Relaxed point defects in WCoP (Pnma)

Each is one defect in a periodic cell, named by the atoms that it adds and removes. Nearby atoms may have rearranged, and its site needn't be the most stable one. Unless it was free, the lattice is the bulk crystal's, which may come from another functional.

One interstitial H atom (Co16HP16W16), relaxed in r2SCAN with the lattice free:
49
Lattice="-5.7563 0 6.6789 -5.7618 7.4821 -0.0047 -23.047 14.9642 -0.0189" pbc="T T T"
Co -3.693 2.8 0.431
Co -9.453 6.543 0.44
Co -15.215 10.295 0.435
Co -20.979 14.037 0.417
P -7.326 6.587 0.817
P -13.088 10.25 0.812
P -18.837 14.028 0.78
P -24.599 17.774 0.776
W -5.545 4.678 1.089
W -11.327 8.404 1.09
W -17.096 12.16 1.089
W -22.85 15.915 1.081
W -20.005 12.16 2.143
W -2.701 0.94 2.199
W -8.455 4.678 2.183
W -14.225 8.415 2.189
P -4.429 2.801 2.509
P -10.193 6.541 2.512
P -15.954 10.297 2.507
P -21.714 14.036 2.495
Co -18.1 10.293 2.845
Co -23.85 14.036 2.845
Co -6.565 2.802 2.859
Co -12.338 6.544 2.85
Co -10.723 8.413 3.781
Co -16.493 12.16 3.796
Co -22.247 15.906 3.771
Co -28.002 19.642 3.758
P -12.865 8.42 4.12
P -18.654 12.16 4.05
P -24.389 15.9 4.111
P -30.138 19.642 4.094
W -14.584 10.29 4.429
W -20.359 14.031 4.434
W -26.12 17.77 4.429
W -31.869 21.511 4.415
W -17.508 10.26 5.548
W -23.236 14.035 5.528
W -28.998 17.766 5.523
W -11.746 6.578 5.553
P -9.917 4.678 5.831
P -15.738 8.418 5.835
P -21.524 12.16 5.828
P -27.262 15.902 5.826
H -12.024 4.678 6.068
Co -13.606 8.434 6.193
Co -19.395 12.16 6.162
Co -25.13 15.886 6.183
Co -30.852 19.642 6.165
